Relaxed structures: C2/m Lu2Si2O7(010) on P42/mnm SnO2(110)

2 cells of Lu2Si2O7(010) on 3 of SnO2(110), with [101] along [1-11]; the film is strained by +3.7% and +1.2% in the plane and −2.0% along its normal. The learned potential PET-MAD placed the film on the substrate, for up to three pairs of terminations. DFT then relaxed up to 6 Å on each side of the interface, with the rest of the substrate held and the rest of the film rigid, and the same atoms of each slab alone.

The interface (20 Lu, 142 O, 20 Si and 36 Sn atoms), relaxed in r2SCAN+rVV10:
218
Lattice="3.2048 6.7203 0 -6.4097 6.7203 0 0 0 56" pbc="T T F"
O -0.001 0 7.441
O -3.206 6.721 7.441
O -0.001 6.721 7.441
O -1.602 2.111 8.614
O -1.603 4.6 8.611
O 1.602 4.6 8.611
Sn -4.808 6.716 8.606
Sn -1.603 6.716 8.606
Sn 1.602 6.716 8.606
O -4.807 8.831 8.614
O -1.602 8.831 8.614
O -1.603 11.32 8.611
Sn -0.001 3.356 8.877
Sn -3.206 10.076 8.877
Sn -0.001 10.076 8.877
O -3.203 6.716 10.054
O 0.001 6.716 10.054
O -3.203 13.437 10.054
O 0 3.359 10.87
O -3.205 10.08 10.87
O 0 10.08 10.87
O -4.807 5.403 12.148
O -1.603 5.403 12.148
O 1.602 5.403 12.148
Sn -3.205 6.718 12.1
Sn 0 6.718 12.1
O -4.807 8.033 12.147
O -1.602 8.033 12.147
O 1.603 8.033 12.147
Sn -3.205 13.438 12.1
Sn -1.603 3.358 12.19
Sn 1.602 3.358 12.19
Sn -1.603 10.078 12.19
O -3.205 3.36 13.446
O 0 3.36 13.446
O -3.205 10.08 13.446
O 0 0 14.194
O -3.205 6.72 14.194
O 0 6.72 14.194
O -1.602 2.054 15.5
Sn -3.205 3.36 15.5
Sn 0 3.36 15.5
O -1.602 4.666 15.5
O 1.602 4.666 15.5
Sn -4.807 6.72 15.5
Sn -1.602 6.72 15.5
Sn 1.602 6.72 15.5
O -4.807 8.774 15.5
O -1.602 8.774 15.5
Sn -3.205 10.08 15.5
O -1.602 11.386 15.5
O 0 0 16.806
O -3.205 6.72 16.806
O 0 6.72 16.806
O -3.205 3.36 17.554
O 0 3.36 17.554
O -3.205 10.08 17.554
Sn 0 0 18.86
Sn -1.602 3.36 18.86
Sn 1.602 3.36 18.86
O -4.807 5.414 18.86
O -1.602 5.414 18.86
O 1.602 5.414 18.86
Sn -3.205 6.72 18.86
Sn 0 6.72 18.86
O -4.807 8.026 18.86
O -1.602 8.026 18.86
O 1.602 8.026 18.86
Sn -1.602 10.08 18.86
O -3.205 3.36 20.167
O 0 3.36 20.167
O -3.205 10.08 20.167
O 0 0 20.915
O -3.205 6.72 20.915
O 0 6.72 20.915
Sn 0.007 10.069 22.138
O -1.59 2.051 22.174
O -1.608 4.679 22.205
O 1.607 4.678 22.172
Sn -1.609 6.719 22.163
Sn 1.657 6.724 22.235
O -4.802 8.763 22.196
Sn 0.012 3.365 22.25
Sn -4.851 6.723 22.281
O -1.627 8.773 22.252
Sn -3.238 10.084 22.263
O -1.61 11.377 22.286
O -3.202 6.738 23.545
O 0.027 6.718 23.482
O 3.195 6.712 23.643
O 0.057 10.008 24.119
O 0.07 3.396 24.261
O -3.312 10.11 24.363
Sn -1.556 10.157 25.323
Sn -1.542 3.379 25.422
Sn 0.042 6.772 25.445
Sn -3.136 6.774 25.548
O -1.53 5.499 25.554
O -1.536 8.058 25.604
O 1.62 7.996 25.729
O -4.776 5.566 25.822
O -4.691 8.04 26.034
Sn 0.017 0.076 26.212
O 1.495 5.477 26.259
Sn -4.627 10.048 26.301
O -3.167 3.645 26.563
O -0.174 3.378 26.849
O -2.727 10.198 26.945
O -0.008 0.027 28.236
O -1.597 6.35 28.233
Lu -0.027 4.875 28.356
Lu -1.067 10.669 28.353
O -4.776 9.994 28.458
O 0.197 9.14 28.86
Si -2.406 6.613 29.635
O -3.309 7.992 29.618
O -3.51 5.392 29.72
Si -3.874 9.531 29.737
O 1.288 5.697 29.807
Si 2.583 6.688 29.767
O -1.014 3.942 29.91
O -2.54 10.454 29.874
Si -2.072 2.704 30.111
O -1.092 1.421 30.41
O -5.959 6.341 30.943
O -1.385 6.589 30.927
O -4.824 9.686 31.071
O 0.131 9.745 31.362
Lu 0.213 4.712 31.508
Lu -1.412 11.416 31.485
Lu -5.575 8.056 32.341
Lu -0.761 8.074 32.406
O -4.04 6.342 32.746
O -0.552 3.166 32.781
O 0.757 6.343 32.751
O -2.206 9.842 32.755
O -0.303 0.581 34.065
Si -1.569 3.256 34.065
O -2.333 4.722 34.064
Si -3.095 6.188 34.064
Si 1.712 6.188 34.064
O -1.905 7.301 34.065
O -4.362 8.864 34.065
O 0.445 8.864 34.065
Si -3.172 9.977 34.065
O -3.935 11.442 34.064
O -0.605 3.126 35.383
O -4.059 6.318 35.383
O 0.748 6.318 35.383
O -2.208 9.846 35.383
Lu -5.537 8.082 35.723
Lu -0.73 8.082 35.723
Lu 0.071 4.722 36.688
Lu -1.531 11.443 36.688
O -1.406 6.486 37.028
O -4.861 9.679 37.027
O -0.054 9.679 37.027
O -3.009 13.206 37.028
Si -2.294 2.828 38.346
O -1.104 3.941 38.346
O -3.561 5.504 38.346
O 1.246 5.504 38.346
Si -2.371 6.617 38.346
Si 2.437 6.617 38.346
O -3.134 8.082 38.346
O 1.673 8.082 38.346
Si -3.896 9.548 38.346
O -2.706 10.661 38.346
O -1.406 6.486 39.664
O -4.861 9.678 39.664
O -0.053 9.678 39.664
O -3.009 13.206 39.664
Lu 0.072 4.722 40.004
Lu -1.531 11.442 40.004
Lu -5.537 8.082 40.969
Lu -0.73 8.082 40.969
O -0.605 3.126 41.309
O -4.06 6.319 41.309
O 0.748 6.319 41.309
O -2.208 9.846 41.309
O -0.303 0.581 42.627
Si -1.569 3.256 42.627
O -2.333 4.722 42.627
Si -3.095 6.188 42.627
Si 1.712 6.188 42.627
O -1.905 7.301 42.627
O -4.362 8.864 42.627
O 0.445 8.864 42.627
Si -3.172 9.977 42.627
O -3.935 11.442 42.627
O -0.612 3.124 43.941
O -4.053 6.321 43.94
O 0.754 6.321 43.94
O -2.215 9.844 43.941
Lu -5.539 8.082 44.352
Lu -0.731 8.082 44.352
Lu 0.073 4.723 45.229
Lu -1.53 11.443 45.229
O -6.218 6.524 45.708
O -1.411 6.524 45.708
O -4.855 9.637 45.707
O -0.048 9.637 45.707
O -1.043 3.858 46.894
O -3.62 5.584 46.897
O 1.187 5.584 46.897
O -2.645 10.578 46.894
Si -2.316 2.807 47.066
Si -2.347 6.634 47.069
Si 2.46 6.634 47.069
O -3.132 8.081 47.088
O 1.675 8.081 47.088
Si -3.918 9.527 47.066
Lu 0.069 4.718 48.396
O -1.5 6.236 48.382
O -4.762 9.93 48.379
O 0.045 9.93 48.379
Lu -1.533 11.439 48.396
O -3.102 12.956 48.382

The strained slab of C2/m Lu2Si2O7(010) alone (20 Lu, 70 O and 20 Si atoms), relaxed in r2SCAN+rVV10:
110
Lattice="3.2048 6.7203 0 -6.4097 6.7203 0 0 0 33.6" pbc="T T F"
Lu 0.136 4.708 6.805
O -1.427 6.204 6.822
O -4.71 9.933 6.822
O 0.098 9.933 6.822
Lu -1.466 11.428 6.805
O -3.03 12.924 6.822
Si -2.251 2.8 8.13
Si -2.284 6.617 8.13
Si 2.524 6.617 8.13
O -3.068 8.069 8.075
O 1.739 8.069 8.075
Si -3.854 9.52 8.13
O -0.971 3.845 8.293
O -3.564 5.571 8.293
O 1.243 5.571 8.293
O -2.573 10.566 8.293
O -6.152 6.506 9.484
O -1.345 6.506 9.484
O -4.792 9.63 9.484
O 0.015 9.63 9.484
Lu 0.136 4.708 9.948
Lu -1.466 11.429 9.948
Lu -5.472 8.069 10.831
Lu -0.665 8.069 10.831
O -0.534 3.107 11.211
O -4 6.31 11.211
O 0.807 6.31 11.211
O -2.137 9.827 11.211
O -0.238 0.567 12.519
Si -1.505 3.243 12.519
O -2.268 4.708 12.518
Si -3.03 6.174 12.518
Si 1.777 6.174 12.518
O -1.84 7.287 12.519
O -4.297 8.85 12.518
O 0.51 8.85 12.518
Si -3.107 9.963 12.519
O -3.87 11.428 12.518
O -0.54 3.112 13.837
O -3.995 6.304 13.837
O 0.813 6.304 13.837
O -2.143 9.832 13.837
Lu -5.472 8.068 14.177
Lu -0.665 8.068 14.177
Lu 0.136 4.708 15.142
Lu -1.466 11.429 15.142
O -6.149 6.472 15.482
O -1.341 6.472 15.482
O -4.796 9.665 15.481
O 0.011 9.665 15.481
Si -2.229 2.814 16.8
O -1.039 3.927 16.8
O -3.496 5.49 16.8
O 1.311 5.49 16.8
Si -2.306 6.603 16.8
Si 2.501 6.603 16.8
O -3.069 8.068 16.8
O 1.738 8.068 16.8
Si -3.831 9.534 16.8
O -2.641 10.647 16.8
O -6.149 6.472 18.118
O -1.342 6.472 18.118
O -4.796 9.665 18.118
O 0.011 9.665 18.118
Lu 0.136 4.708 18.458
Lu -1.466 11.428 18.458
Lu -5.472 8.069 19.423
Lu -0.665 8.069 19.423
O -0.54 3.112 19.763
O -3.995 6.305 19.763
O 0.812 6.305 19.763
O -2.143 9.832 19.763
O -0.238 0.567 21.081
Si -1.505 3.243 21.081
O -2.268 4.708 21.081
Si -3.03 6.174 21.081
Si 1.777 6.174 21.081
O -1.84 7.287 21.081
O -4.297 8.85 21.081
O 0.51 8.85 21.081
Si -3.107 9.963 21.081
O -3.87 11.428 21.081
O -0.547 3.11 22.395
O -3.988 6.307 22.394
O 0.819 6.307 22.394
O -2.15 9.83 22.395
Lu -5.474 8.068 22.806
Lu -0.666 8.068 22.806
Lu 0.138 4.709 23.683
Lu -1.465 11.429 23.683
O -6.153 6.51 24.162
O -1.346 6.51 24.162
O -4.79 9.623 24.161
O 0.017 9.623 24.161
O -0.978 3.844 25.348
O -2.58 10.564 25.348
O -3.555 5.57 25.351
O 1.252 5.57 25.351
Si -2.251 2.793 25.52
Si -2.282 6.62 25.523
Si 2.525 6.62 25.523
O -3.067 8.067 25.542
O 1.74 8.067 25.542
Si -3.853 9.513 25.52
O -1.435 6.222 26.836
O -4.697 9.916 26.833
O 0.11 9.916 26.833
O -3.037 12.942 26.836
Lu 0.134 4.704 26.85
Lu -1.468 11.425 26.85
